Relaxed point defects in Zn2TiO4 (Imma)

Each is one defect in a periodic cell, named by the atoms that it adds and removes. Nearby atoms may have rearranged, and its site needn't be the most stable one. Unless it was free, the lattice is the bulk crystal's, which may come from another functional.

One interstitial Cl atom (ClO48Ti12Zn24, charge -1), loosely relaxed in r2SCAN:
85
Lattice="-2.9413 -8.9402 -4.3061 2.9413 -8.9402 4.3061 -5.8827 0 8.6122" pbc="T T T"
O -2.924 -8.871 -2.379
Zn -2.947 -10.414 -1.18
O -4.611 -7.7 -0.053
O -1.155 -4.425 -0.115
Ti -0.036 -14.866 -0.006
O -1.314 -13.395 0.037
O -4.577 -10.466 -0.046
O -1.314 -10.415 -0.04
O -1.229 -7.451 0.001
Ti -0.008 -2.928 0.004
Cl -3.368 -5.579 0.499
Zn -2.899 -13.366 1.292
Zn -2.756 -7.575 1.252
O 0.048 -15.004 1.885
O 0.002 -11.775 1.908
O -5.967 -9.01 1.94
O -0.042 -8.998 1.947
O 0.085 -5.883 1.925
O 0.014 -3.054 1.954
Zn -1.484 -16.504 2.116
O -3.138 -11.68 2.226
Zn -1.527 -10.47 2.157
Zn 1.44 -10.384 2.182
Zn -4.504 -10.3 2.155
O -2.88 -15.052 2.331
Zn -1.372 -4.486 2.32
O -2.934 -9.006 2.423
O -2.927 -3.158 2.374
O -2.488 -6.111 2.714
Zn 0.128 -13.356 2.928
Zn -5.842 -7.445 3.112
Zn -0.056 -7.428 3.147
O -1.927 -13.108 3.701
Ti -2.735 -14.853 4.239
Ti -3.138 -11.9 4.24
O -4.303 -13.464 4.315
O -1.661 -10.46 4.339
O -7.498 -10.394 4.309
O -4.35 -10.354 4.293
O 1.615 -10.433 4.336
O -7.488 -7.454 4.255
O -4.264 -7.438 4.325
O 1.624 -7.439 4.267
O -4.271 -4.537 4.341
Ti -2.868 -8.958 4.372
Ti -2.964 -5.976 4.419
Ti -2.842 -2.961 4.369
O -1.539 -7.589 4.454
O -1.588 -4.423 4.457
Zn -0.034 -10.536 5.488
Zn -5.904 -10.384 5.485
Zn -5.888 -4.456 5.499
O -2.865 -14.814 6.222
O -2.982 -12.009 6.208
O -2.991 -8.91 6.296
O -3.018 -2.92 6.263
Zn -4.41 -13.466 6.42
Zn -7.311 -13.39 6.428
O -2.886 -6.084 6.357
Zn -4.466 -1.5 6.413
Zn -4.405 -7.471 6.459
Zn -1.459 -7.484 6.506
Zn -7.332 -7.447 6.467
O -5.875 -11.976 6.646
O -0.055 -8.968 6.639
O -5.866 -14.821 6.662
Zn -1.563 -13.319 6.658
O -5.893 -8.859 6.676
O -5.841 -6.033 6.657
O -5.908 -2.881 6.653
Zn -2.943 -10.479 7.423
Zn -2.92 -4.475 7.424
Ti -5.836 -17.834 8.581
O -4.558 -13.389 8.617
Ti -5.867 -11.862 8.553
O -1.359 -10.509 8.587
O -4.551 -10.428 8.586
Ti -5.849 -8.898 8.629
Ti -0.121 -8.921 8.575
O -4.506 -7.461 8.629
O -1.31 -7.424 8.625
Ti -5.781 -5.899 8.593
O -4.492 -4.439 8.605
Zn -2.901 -7.426 9.786
O -2.976 -8.996 10.961

One interstitial Cl atom (ClO48Ti12Zn24, charge +1), loosely relaxed in r2SCAN:
85
Lattice="-2.9413 -8.9402 -4.3061 2.9413 -8.9402 4.3061 -5.8827 0 8.6122" pbc="T T T"
O -2.89 -8.904 -2.362
Zn -2.891 -10.437 -1.168
Ti -0.034 -11.895 0.041
O -4.533 -10.446 -0.042
O -1.295 -10.439 0.007
O -4.4 -7.547 0.043
O -1.255 -7.473 0.014
Ti -0.022 -5.947 0.012
O -1.34 -4.488 -0.009
Ti -0.018 -2.95 0.043
Ti -0.04 -14.89 0.081
O -1.319 -13.43 0.094
Zn -2.793 -7.488 1.227
Zn -2.944 -13.421 1.253
O -5.839 -9.024 1.934
O 0.047 -9.018 1.948
O 0.051 -5.896 1.945
O 0.035 -15.024 2.012
O 0.016 -11.837 1.994
O 0.043 -3.073 1.965
Zn -1.432 -16.456 2.121
Zn -1.441 -10.423 2.143
Zn -4.393 -10.425 2.172
Zn -1.417 -4.474 2.152
Zn -4.37 -4.438 2.157
O -2.898 -5.863 2.314
O -2.914 -3.041 2.317
O -2.862 -14.994 2.422
O -2.931 -11.839 2.404
O -2.875 -9.031 2.371
Zn 0.007 -13.411 3.118
Zn -5.862 -7.486 3.124
Zn 0.07 -7.457 3.12
O -4.218 -7.419 4.233
Ti -2.906 -5.961 4.249
Ti -2.865 -2.991 4.239
Cl -4.814 -14.04 4.302
O -1.673 -13.388 4.288
O -4.832 -12.385 4.253
Ti -2.9 -11.771 4.336
O -7.47 -10.458 4.343
O 1.647 -10.437 4.333
Ti -8.72 -8.933 4.324
Ti -2.883 -8.857 4.308
O -7.458 -7.469 4.315
O 1.654 -7.482 4.318
O -1.557 -7.38 4.275
O -4.24 -4.453 4.313
O -1.58 -4.447 4.324
Ti -2.969 -0.086 4.292
Ti -2.599 -15.065 4.36
O -1.587 -10.391 4.363
O -4.196 -10.228 4.37
Zn -5.834 -10.526 5.503
Zn 0.057 -10.389 5.495
Zn -5.894 -4.479 5.487
O -2.97 -2.826 6.147
O -2.97 -6.043 6.165
O -2.859 -14.838 6.264
O -2.951 -12.027 6.253
O -2.862 -8.814 6.268
Zn -4.395 -7.492 6.433
Zn -4.407 -1.461 6.441
Zn -7.294 -13.44 6.453
Zn -7.299 -7.489 6.479
Zn -1.433 -7.39 6.501
Zn -4.292 -13.456 6.732
O -5.833 -8.915 6.678
O 0.039 -8.846 6.674
O -5.821 -6.044 6.673
O -5.825 -2.937 6.689
O -5.86 -14.863 6.778
O -5.858 -12.046 6.755
Zn -3.559 -4.404 6.992
Zn -2.947 -10.41 7.394
O -1.314 -10.414 8.529
O -4.524 -10.461 8.611
Ti -5.768 -8.924 8.624
O -4.502 -7.457 8.644
O -4.615 -4.472 8.607
O -4.558 -13.432 8.716
O -1.233 -7.476 8.681
Zn -2.91 -7.458 9.859
Zn -4.383 -10.453 10.795
O -2.913 -9.038 10.988

One interstitial Cl atom (ClO48Ti12Zn24, atomic moments summing to 0.9 μB), loosely relaxed in r2SCAN:
85
Lattice="-2.9413 -8.9402 -4.3061 2.9413 -8.9402 4.3061 -5.8827 0 8.6122" pbc="T T T"
O -2.933 -8.874 -2.377
Zn -2.936 -10.424 -1.194
O -1.155 -4.43 -0.142
Ti -0.031 -14.876 -0.014
O -1.31 -13.397 0.043
O -4.545 -10.453 -0.014
O -1.319 -10.42 -0.038
Ti 0.005 -8.896 0.018
O -4.572 -7.629 -0.002
O -1.28 -7.433 0.01
Cl -3.458 -5.298 0.595
Zn -2.862 -7.569 1.188
Zn -2.893 -13.416 1.282
O 0.031 -15.015 1.903
O 0.023 -11.762 1.899
O -5.936 -9.012 1.945
O -0.032 -8.998 1.942
O 0.058 -5.876 1.926
O 0.005 -3.058 1.944
Zn -1.481 -16.482 2.116
Zn -1.502 -10.467 2.154
Zn 1.469 -10.378 2.157
Zn -4.475 -10.326 2.161
O -2.925 -15.086 2.34
O -3.093 -11.741 2.279
Zn -1.382 -4.492 2.32
O -2.932 -9.03 2.404
O -2.925 -3.132 2.42
O -2.578 -6.14 2.625
Zn 0.214 -13.361 2.865
Zn -5.855 -7.45 3.121
Zn -0.03 -7.43 3.124
O -1.886 -13.191 3.605
Ti -2.815 -14.888 4.261
O -4.277 -13.45 4.308
Ti -3.134 -11.849 4.267
O -1.652 -10.479 4.34
O -7.489 -10.395 4.31
O -4.334 -10.387 4.309
O 1.618 -10.438 4.33
Ti -2.852 -8.931 4.342
O -7.494 -7.452 4.262
O -4.248 -7.454 4.312
O 1.623 -7.44 4.269
O -1.541 -7.566 4.413
Ti -2.947 -5.975 4.407
O -4.255 -4.538 4.372
O -1.581 -4.461 4.429
Ti -2.822 -2.955 4.373
Zn -0.012 -10.532 5.498
Zn -5.911 -10.389 5.496
Zn -5.888 -4.463 5.515
O -2.916 -14.814 6.238
O -2.983 -11.994 6.2
O -2.973 -8.911 6.273
O -2.897 -6.091 6.331
O -2.97 -2.916 6.275
Zn -4.442 -13.464 6.421
Zn -7.33 -13.392 6.436
Zn -4.438 -1.498 6.431
Zn -7.338 -7.453 6.464
Zn -4.412 -7.487 6.454
Zn -1.47 -7.512 6.495
O -5.876 -11.986 6.641
O -5.883 -2.877 6.646
O -5.887 -14.83 6.66
O -0.025 -8.963 6.665
O -5.899 -8.86 6.674
O -5.844 -6.045 6.654
Zn -1.642 -13.284 6.758
Zn -2.938 -10.446 7.436
Zn -2.92 -4.488 7.423
Ti -5.845 -17.845 8.586
O -4.552 -13.393 8.621
Ti -5.863 -11.863 8.552
O -1.332 -10.496 8.594
O -4.554 -10.417 8.57
Ti -0.079 -8.931 8.59
O -4.524 -7.464 8.628
O -1.299 -7.437 8.632
Ti -5.793 -5.907 8.589
O -4.49 -4.45 8.604
Ti -5.875 -2.932 8.609
Zn -2.917 -7.438 9.784
O -2.959 -8.996 10.963

One interstitial F atom (FO48Ti12Zn24, charge -1), loosely relaxed in r2SCAN:
85
Lattice="-2.9413 -8.9402 -4.3061 2.9413 -8.9402 4.3061 -5.8827 0 8.6122" pbc="T T T"
O -2.936 -8.837 -2.414
Zn -2.93 -10.378 -1.231
O -1.321 -10.395 -0.064
O -4.512 -10.334 -0.053
Ti -0.058 -14.845 -0.038
O -1.348 -13.388 -0.035
Ti -0.06 -8.877 0.01
O -4.541 -7.412 -0.039
O -1.341 -7.444 0.03
O -1.335 -4.435 -0.023
Ti -0.028 -2.921 0.007
Zn -2.957 -13.417 1.131
Zn -2.977 -7.454 1.182
O -0.002 -14.949 1.893
O 0.018 -11.834 1.889
O -5.888 -8.973 1.887
O 0.027 -9.001 1.919
O -0.027 -5.856 1.935
O 0.004 -3.028 1.922
Zn -1.469 -16.383 2.116
Zn -1.45 -10.475 2.112
Zn -4.392 -10.318 2.163
Zn -1.494 -4.519 2.167
O -2.956 -14.973 2.279
O -2.935 -11.853 2.307
O -2.853 -9.039 2.313
O -2.879 -3.036 2.323
O -3.079 -5.871 2.379
Zn 0.005 -13.383 3.083
Zn -5.939 -7.455 3.053
Zn -0.024 -7.41 3.089
Ti -2.884 -14.896 4.249
O -4.281 -13.397 4.202
O -1.606 -13.418 4.233
Ti -3.016 -11.907 4.226
O -4.186 -7.739 4.215
O -7.566 -7.449 4.234
O 1.596 -7.43 4.235
O -4.247 -10.473 4.299
O -1.566 -10.502 4.286
O -7.505 -10.405 4.295
O 1.62 -10.418 4.281
Ti -2.743 -8.917 4.289
O -1.622 -7.413 4.254
F -5.441 -5.941 4.266
Ti -3.378 -5.942 4.278
O -1.629 -4.489 4.294
Ti -2.744 -2.975 4.293
O -4.182 -4.151 4.365
Zn -5.863 -10.385 5.439
Zn 0.026 -10.43 5.468
Zn -5.941 -4.412 5.476
O -2.995 -14.825 6.11
O -2.952 -12.013 6.215
O -2.879 -8.885 6.24
O -3.074 -6.028 6.179
O -2.856 -2.826 6.249
Zn -4.426 -13.415 6.387
Zn -1.463 -13.308 6.357
Zn -7.356 -7.426 6.405
Zn -1.487 -7.374 6.383
Zn -4.392 -1.5 6.394
Zn -4.401 -7.537 6.476
O -5.896 -14.812 6.621
O -5.896 -11.971 6.608
O -5.897 -8.838 6.637
O 0.009 -8.844 6.604
O -5.873 -2.884 6.65
O -5.946 -6.009 6.722
Zn -2.909 -10.458 7.395
Zn -2.956 -4.431 7.355
Ti -5.847 -11.862 8.533
O -4.559 -10.414 8.54
Ti -0.063 -8.939 8.534
O -1.339 -7.436 8.544
O -4.623 -13.361 8.585
O -1.305 -10.366 8.553
O -4.566 -7.429 8.612
Ti -5.861 -5.897 8.573
O -4.558 -4.452 8.562
Zn -2.92 -7.437 9.746
Zn -4.393 -10.421 10.705
Zn -4.426 -4.453 10.731
O -2.933 -9.009 10.92
Ti -2.932 -8.888 12.853

One interstitial F atom (FO48Ti12Zn24, charge +1), loosely relaxed in r2SCAN:
85
Lattice="-2.9413 -8.9402 -4.3061 2.9413 -8.9402 4.3061 -5.8827 0 8.6122" pbc="T T T"
F -3.038 -9.037 -2.442
Zn -1.48 -13.383 -2.133
Zn -2.971 -10.594 -1.073
O -1.927 -8.128 -0.519
O -1.287 -4.444 -0.059
Ti -0.068 -14.855 -0.033
O -1.347 -13.459 0.008
O -1.327 -10.564 -0.027
O -4.583 -10.427 -0.031
Ti -0.166 -8.913 -0.038
O -4.619 -7.443 -0.005
Ti -0.062 -2.908 -0.007
O -1.302 -7.236 0.462
Zn -2.97 -13.403 1.171
Zn -3.21 -7.454 1.342
O -0.009 -15.063 1.915
O 0.002 -11.919 1.918
O -0.002 -9.074 1.902
O -5.901 -9.018 1.916
O 0.045 -5.858 1.925
O -0.014 -3.05 1.91
Zn -1.518 -16.348 2.112
Zn -4.42 -10.447 2.126
Zn -1.496 -4.517 2.08
Zn -1.458 -10.485 2.169
O -2.985 -14.965 2.337
O -2.931 -3.058 2.332
O -2.951 -11.858 2.352
O -2.955 -9.06 2.358
O -3.001 -5.849 2.373
Zn -0.036 -7.47 3.045
Zn 0.014 -13.479 3.1
Zn -5.886 -7.458 3.095
O -1.635 -7.449 4.239
Ti -2.961 -14.892 4.278
O -4.272 -13.41 4.276
O -1.623 -13.431 4.259
Ti -2.927 -11.929 4.293
O -7.534 -10.389 4.289
O -4.27 -10.448 4.324
O -1.617 -10.446 4.313
O 1.597 -10.413 4.261
Ti -2.974 -8.967 4.294
O -7.517 -7.521 4.258
O -4.272 -7.468 4.266
O 1.596 -7.502 4.262
Ti -2.925 -5.965 4.31
O -4.279 -4.457 4.329
O -1.63 -4.475 4.295
Ti -2.97 -2.993 4.257
Zn -5.906 -10.47 5.463
Zn -0.007 -10.422 5.479
Zn -5.884 -4.467 5.492
O -2.964 -14.846 6.226
O -2.95 -12.013 6.237
O -2.908 -8.88 6.225
Zn -7.248 -7.419 6.237
O -2.965 -6.046 6.236
O -2.922 -2.91 6.213
Zn -4.426 -13.441 6.422
Zn -1.468 -7.461 6.414
Zn -4.38 -1.543 6.433
Zn -1.507 -13.404 6.462
Zn -4.385 -7.501 6.459
O -5.883 -12.036 6.648
O -5.853 -8.892 6.619
O 0.035 -8.854 6.635
O -5.882 -2.887 6.638
O -5.896 -14.873 6.657
O -5.895 -6.043 6.684
Zn -2.961 -10.436 7.392
Zn -2.885 -4.458 7.369
O -4.593 -10.43 8.547
O -4.566 -13.473 8.627
Ti -5.813 -11.895 8.59
O -1.343 -10.438 8.552
Ti -0.04 -8.952 8.584
O -4.595 -7.452 8.582
O -1.345 -7.462 8.583
Ti -5.704 -5.834 8.578
O -4.5 -4.408 8.56
Zn -2.963 -7.41 9.692
Zn -4.439 -10.482 10.684
O -2.956 -9.011 10.857
Ti -2.965 -8.9 12.674

One interstitial Be atom (BeO48Ti12Zn24, charge +2), loosely relaxed in r2SCAN:
85
Lattice="-2.9413 -8.9402 -4.3061 2.9413 -8.9402 4.3061 -5.8827 0 8.6122" pbc="T T T"
O -2.939 -8.863 -2.373
Zn -2.913 -10.393 -1.187
O -1.305 -13.412 0
O -4.557 -10.482 -0.045
O -1.313 -10.427 -0.036
Ti -0.004 -8.957 -0.005
Ti -5.851 -8.942 0.012
O -1.333 -7.461 0.042
Ti -0.039 -6.003 0.036
Ti -0.032 -2.936 0.036
O -4.537 -7.478 0.061
O -1.537 -4.474 0.13
Be -2.918 -4.471 1.099
Zn -2.858 -13.413 1.249
Zn -2.917 -7.442 1.248
O 0.009 -15.011 1.897
O 0.008 -11.814 1.898
O -5.868 -9.071 1.947
O 0.003 -9.022 1.932
O 0.051 -5.906 1.969
O 0.051 -3.038 1.968
Zn -1.457 -16.4 2.139
Zn -1.458 -10.423 2.138
Zn -4.384 -10.442 2.184
O -2.929 -5.72 2.223
O -2.931 -3.224 2.222
O -2.892 -14.975 2.415
O -2.893 -11.85 2.414
O -2.929 -9.019 2.382
Zn -1.132 -4.472 2.564
Zn 0.032 -13.412 2.923
Zn -5.889 -7.509 3.121
Zn 0.026 -7.491 3.119
O -4.183 -13.413 4.282
O -7.516 -10.455 4.337
O 1.61 -10.423 4.348
Ti -2.914 -8.948 4.319
Ti 2.933 -8.921 4.301
O -7.498 -7.468 4.266
O 1.626 -7.457 4.271
O -4.239 -7.412 4.255
O -1.618 -7.403 4.261
Ti -2.882 -14.932 4.352
O -1.393 -13.411 4.435
Ti -2.876 -11.896 4.351
O -4.218 -10.438 4.354
O -1.594 -10.407 4.366
Ti -2.934 -5.985 4.379
O -4.258 -4.471 4.434
O -1.6 -4.472 4.437
Ti -2.934 -2.961 4.381
Zn -5.881 -10.407 5.486
Zn 0.026 -10.443 5.553
Zn -5.935 -4.471 5.555
O -2.962 -14.854 6.28
O -2.964 -11.97 6.28
O -2.927 -8.813 6.253
O -2.933 -6.026 6.263
O -2.933 -2.918 6.264
Zn -7.271 -13.415 6.364
Zn -4.458 -13.412 6.386
Zn -7.354 -7.461 6.455
Zn -4.431 -7.44 6.482
Zn -1.444 -7.442 6.491
Zn -4.431 -1.503 6.481
O -5.867 -14.841 6.637
O -5.87 -11.985 6.636
O 0.012 -8.865 6.688
O -5.879 -8.848 6.656
O -5.92 -6.024 6.714
O -5.92 -2.919 6.713
Zn -1.773 -13.411 6.864
Zn -2.948 -10.375 7.427
Zn -2.94 -4.472 7.486
Ti -5.868 -14.903 8.57
O -4.549 -13.413 8.613
Ti -5.871 -11.917 8.569
O -1.299 -10.473 8.562
O -4.557 -10.416 8.571
O -4.575 -7.428 8.641
O -4.623 -4.471 8.583
O -1.276 -7.447 8.661
Zn -2.943 -7.478 9.792
Zn -4.413 -10.424 10.762
O -2.938 -9.036 10.964

One interstitial Be atom (BeO48Ti12Zn24, charge +1, atomic moments summing to 0.9 μB), loosely relaxed in r2SCAN:
85
Lattice="-2.9413 -8.9402 -4.3061 2.9413 -8.9402 4.3061 -5.8827 0 8.6122" pbc="T T T"
O -2.932 -8.863 -2.372
Zn -2.921 -10.392 -1.177
Ti -0.007 -17.856 -0.005
O -1.303 -13.412 0.002
O -4.547 -10.479 -0.048
O -1.314 -10.43 -0.035
Ti -0.002 -8.967 -0.004
Ti -5.855 -8.926 0.013
O -1.319 -7.459 0.044
Ti -0.035 -5.986 0.04
Ti -0.028 -2.951 0.041
O -4.507 -7.483 0.061
O -1.533 -4.473 0.128
Be -2.917 -4.472 1.098
Zn -2.865 -13.413 1.249
Zn -2.918 -7.443 1.245
O 0.014 -15.01 1.897
O 0.013 -11.815 1.897
O 0.009 -9.022 1.934
O -5.874 -9.069 1.954
O 0.053 -5.906 1.974
O 0.054 -3.039 1.974
Zn -1.457 -16.403 2.158
Zn -4.386 -10.442 2.186
Zn -1.457 -10.422 2.157
O -2.921 -5.72 2.222
O -2.922 -3.224 2.221
O -2.886 -14.977 2.403
O -2.887 -11.848 2.402
O -2.925 -9.02 2.372
Zn -1.136 -4.472 2.573
Zn 0.018 -13.413 2.927
Zn -5.882 -7.506 3.117
Zn 0.02 -7.494 3.13
Ti -2.878 -14.925 4.347
O -4.218 -13.414 4.272
Ti -2.876 -11.905 4.346
O -7.525 -10.456 4.339
Ti -2.915 -8.959 4.32
O -7.497 -7.465 4.265
O 1.628 -7.455 4.271
O -4.253 -7.413 4.252
O -1.606 -7.404 4.26
O -1.366 -13.413 4.432
O -4.243 -10.438 4.352
O -1.568 -10.401 4.366
O 1.621 -10.425 4.35
Ti -2.933 -5.983 4.377
O -4.279 -4.472 4.439
O -1.584 -4.472 4.445
Ti -2.933 -2.962 4.378
Zn -5.875 -10.409 5.476
Zn 0.022 -10.441 5.551
Zn -5.933 -4.471 5.556
O -2.967 -14.85 6.289
O -2.968 -11.974 6.289
O -2.934 -8.814 6.261
O -2.941 -6.031 6.269
O -2.941 -2.912 6.269
Zn -7.275 -13.414 6.367
Zn -4.462 -13.412 6.356
Zn -7.353 -7.461 6.455
Zn -4.429 -7.442 6.467
Zn -1.446 -7.442 6.492
Zn -4.429 -1.501 6.466
O -5.874 -14.841 6.638
O -5.875 -11.985 6.637
O -5.883 -8.85 6.659
O 0.015 -8.863 6.678
O -5.924 -6.025 6.717
O -5.923 -2.918 6.717
Zn -1.773 -13.412 6.865
Zn -2.94 -10.378 7.423
Zn -2.935 -4.471 7.476
Ti -5.867 -14.904 8.569
O -4.552 -13.412 8.614
Ti -5.87 -11.916 8.568
O -1.311 -10.47 8.558
O -4.554 -10.42 8.572
O -4.587 -7.428 8.645
O -4.617 -4.471 8.584
O -1.304 -7.447 8.659
Zn -2.937 -7.476 9.781
Zn -4.412 -10.425 10.762
O -2.942 -9.034 10.966

One interstitial Li atom (LiO48Ti12Zn24, charge +1), loosely relaxed in r2SCAN:
85
Lattice="-2.9413 -8.9402 -4.3061 2.9413 -8.9402 4.3061 -5.8827 0 8.6122" pbc="T T T"
O -2.948 -8.868 -2.375
Zn -2.939 -10.409 -1.19
O -1.383 -4.468 -0.064
O -1.318 -13.409 0.01
O -4.555 -10.45 -0.012
O -1.328 -10.423 -0.041
Ti -5.869 -8.921 0.029
Ti -0.008 -8.939 -0.008
O -1.343 -7.444 0.036
Ti -0.046 -5.962 -0.002
Ti -0.046 -2.977 -0.002
O -4.542 -7.455 0.058
Li -2.932 -4.488 0.966
Zn -2.888 -13.41 1.247
Zn -2.928 -7.441 1.255
O -0.004 -15.022 1.896
O -0.004 -11.793 1.896
O -0.007 -9.007 1.931
O -5.875 -9.036 1.96
O 0.007 -5.886 1.951
O 0.01 -3.049 1.95
Zn -1.472 -16.414 2.135
Zn -1.472 -10.404 2.135
Zn -4.402 -10.43 2.188
O -2.917 -14.992 2.389
O -2.917 -11.828 2.389
O -2.934 -9.013 2.394
O -2.937 -5.807 2.377
O -2.935 -3.141 2.376
Zn -4.634 -4.467 2.524
Zn -1.234 -4.465 2.526
Zn 0.008 -13.407 2.885
Zn -5.884 -7.472 3.128
Zn 0.002 -7.466 3.116
Ti -2.892 -14.899 4.321
O -4.225 -13.411 4.283
O -1.556 -13.41 4.252
Ti -2.889 -11.924 4.319
O -7.523 -10.438 4.328
O 1.6 -10.433 4.342
Ti -2.93 -8.964 4.339
Ti 2.933 -8.939 4.298
O -7.506 -7.46 4.262
O 1.613 -7.453 4.265
O -4.254 -7.439 4.292
O -1.614 -7.432 4.295
O -4.237 -10.433 4.353
O -1.601 -10.427 4.365
Ti -2.935 -5.997 4.359
O -4.268 -4.47 4.446
O -1.603 -4.471 4.447
Ti -2.936 -2.947 4.364
Zn -5.893 -10.411 5.475
Zn -5.935 -4.469 5.539
Zn 0.014 -10.448 5.562
O -2.944 -14.83 6.27
O -2.947 -11.989 6.269
O -2.933 -8.845 6.267
O -2.936 -6.045 6.282
O -2.936 -2.896 6.283
Zn -4.447 -13.409 6.397
Zn -7.357 -7.468 6.439
Zn -4.421 -7.445 6.482
Zn -1.459 -7.45 6.491
Zn -4.421 -1.492 6.483
O -5.883 -14.829 6.634
O -5.884 -11.988 6.634
O -5.89 -8.857 6.66
O 0.008 -8.87 6.698
O -5.907 -6.044 6.679
O -5.907 -2.892 6.678
Zn -2.943 -10.409 7.435
Zn -2.939 -4.471 7.445
Ti -5.888 -14.915 8.56
O -4.572 -13.408 8.62
Ti -5.889 -11.904 8.559
O -4.565 -10.416 8.568
O -1.313 -10.444 8.597
O -4.581 -7.439 8.635
O -4.59 -4.469 8.577
O -1.295 -7.448 8.659
Zn -2.95 -7.466 9.781
Zn -4.416 -10.407 10.745
Zn -4.372 -4.469 10.68
O -2.949 -9.019 10.966

One interstitial Al atom (AlO48Ti12Zn24, charge +3), loosely relaxed in r2SCAN:
85
Lattice="-2.9413 -8.9402 -4.3061 2.9413 -8.9402 4.3061 -5.8827 0 8.6122" pbc="T T T"
O -2.954 -8.86 -2.385
Zn -1.474 -13.403 -2.149
Zn -1.476 -7.512 -2.144
Zn -2.944 -10.458 -1.253
O -1.285 -10.506 -0.105
O -4.569 -10.444 -0.084
Ti 0.003 -14.978 0.007
O -1.279 -13.419 -0.009
Ti -0.064 -8.947 -0.018
O -1.305 -7.517 0.027
O -4.609 -7.448 0.032
O -1.295 -4.533 -0.05
Zn -2.918 -13.415 1.136
Zn -2.947 -7.503 1.178
O 0.03 -14.971 1.898
O 0.025 -11.914 1.892
O -0.015 -9.093 1.922
O -5.882 -9.034 1.9
O 0.049 -5.936 1.912
O 0.011 -3.101 1.911
Zn -4.364 -4.569 1.998
Zn -1.473 -16.396 2.114
Zn -1.468 -10.491 2.13
Zn -4.426 -10.44 2.14
Zn -1.466 -4.507 2.107
Zn 1.463 -10.453 2.159
O -2.959 -14.964 2.337
O -2.931 -9.075 2.338
O -2.937 -5.903 2.302
O -2.972 -3.08 2.335
O -2.959 -11.896 2.366
Zn -5.913 -7.459 3.047
Zn -0.001 -13.446 3.125
Zn -0.013 -7.509 3.074
O -1.657 -13.476 4.239
O -4.287 -7.456 4.196
O -1.645 -7.446 4.207
O 1.64 -7.429 4.217
Ti -2.992 -6.009 4.245
Ti -3.001 -14.938 4.252
Ti -2.942 -11.929 4.274
O -7.492 -10.462 4.324
O -4.251 -10.461 4.31
O -1.643 -10.49 4.35
O 1.631 -10.459 4.315
Ti -2.947 -8.991 4.274
O -7.499 -7.47 4.253
O -1.608 -4.483 4.279
O -4.334 -4.404 4.265
Ti -2.841 -3.047 4.271
Ti -2.903 -0.025 4.275
O -4.355 -13.46 4.41
Zn -5.844 -10.494 5.508
Zn 0 -10.436 5.509
Zn -5.902 -4.597 5.561
O -3.105 -14.806 6.222
O -3.055 -12.219 6.223
O -2.948 -8.778 6.179
O -2.972 -6.005 6.16
O -2.919 -2.92 6.204
Zn -4.484 -7.442 6.3
Zn -1.428 -7.394 6.293
Al -4.437 -13.467 6.382
Zn -4.375 -1.531 6.464
O -5.779 -14.711 6.632
O -5.742 -12.118 6.599
O -0.006 -8.843 6.638
O -5.88 -2.944 6.627
O -5.864 -8.926 6.664
O -5.907 -6.13 6.674
Zn -2.929 -4.48 7.39
Zn -2.848 -11.677 8.023
Zn -2.975 -9.13 8.045
O -4.429 -13.388 8.431
O -4.56 -4.518 8.547
Ti -5.889 -11.957 8.598
O -4.428 -10.48 8.591
O -1.423 -10.411 8.578
O -4.476 -7.572 8.622
O -1.413 -7.538 8.577
Ti -5.811 -5.973 8.621
Ti -5.903 -3.013 8.574
Ti -5.837 -0.059 8.595
Zn -2.925 -7.374 9.944
O -2.927 -9.04 10.952

One interstitial Al atom (AlO48Ti12Zn24, charge +2, atomic moments summing to 0.9 μB), loosely relaxed in r2SCAN:
85
Lattice="-2.9413 -8.9402 -4.3061 2.9413 -8.9402 4.3061 -5.8827 0 8.6122" pbc="T T T"
O -2.947 -8.865 -2.402
Zn -2.933 -10.386 -1.209
O -4.539 -10.476 -0.053
O -1.327 -10.426 -0.069
O -1.314 -13.412 -0.03
Ti -5.847 -8.952 0.007
Ti -0.036 -8.972 -0.027
O -1.336 -7.451 0.023
Ti -0.004 -6.017 -0.005
O -1.516 -4.472 0.016
Ti -0.003 -2.923 -0.005
O -4.524 -7.469 0.053
Al -2.927 -4.473 1.083
Zn -2.927 -7.506 1.221
Zn -2.84 -13.412 1.269
O 0.001 -15.034 1.853
O 0.001 -11.789 1.853
O -5.878 -9.064 1.94
O -0.005 -9.018 1.904
O 0.039 -5.902 1.94
O 0.041 -3.039 1.941
Zn -1.459 -16.401 2.148
Zn -1.46 -10.423 2.147
Zn -4.39 -10.433 2.175
O -2.931 -5.782 2.26
O -2.927 -3.164 2.259
O -2.892 -14.98 2.394
O -2.893 -11.843 2.394
O -2.928 -9.038 2.37
Zn -0.959 -4.469 2.735
Zn 0.005 -13.412 2.783
Zn -5.89 -7.511 3.102
Zn 0.007 -7.495 3.096
O -4.23 -13.413 4.248
O -7.514 -7.467 4.23
O 1.613 -7.456 4.237
O -4.266 -7.413 4.246
Ti -2.924 -14.952 4.32
O -1.406 -13.413 4.335
Ti -2.925 -11.878 4.319
O -7.526 -10.451 4.314
O -4.246 -10.44 4.342
O 1.607 -10.432 4.329
Ti -2.905 -8.933 4.314
Ti 2.907 -8.906 4.278
O -1.598 -7.408 4.253
O -1.584 -10.414 4.36
Ti -2.939 -5.997 4.395
Ti -2.938 -2.949 4.399
O -4.274 -4.472 4.483
O -1.591 -4.473 4.494
Zn -5.884 -10.38 5.451
Zn 0.015 -10.379 5.527
Zn -5.969 -4.471 5.553
O -2.937 -8.819 6.246
O -2.978 -14.848 6.267
Zn -4.505 -13.411 6.288
O -2.978 -11.975 6.268
O -2.942 -6.047 6.277
O -2.941 -2.896 6.279
Zn -7.364 -7.465 6.421
Zn -4.437 -7.453 6.445
Zn -4.437 -1.489 6.445
Zn -1.449 -7.448 6.48
O -5.889 -14.848 6.596
O -5.888 -11.974 6.595
O -5.897 -8.839 6.638
O 0.013 -8.845 6.675
O -5.932 -6.031 6.687
O -5.931 -2.911 6.687
Zn -1.961 -13.411 7.023
Zn -2.949 -10.372 7.408
Zn -2.943 -4.472 7.447
Ti -5.879 -14.912 8.517
Ti -5.878 -11.908 8.516
O -4.574 -10.415 8.537
O -4.621 -4.472 8.547
O -4.565 -13.411 8.579
O -1.324 -10.47 8.552
O -4.584 -7.43 8.621
O -1.306 -7.445 8.647
Zn -2.944 -7.501 9.758
Zn -4.315 -4.471 10.59
Zn -4.423 -10.418 10.729
O -2.956 -9.044 10.944
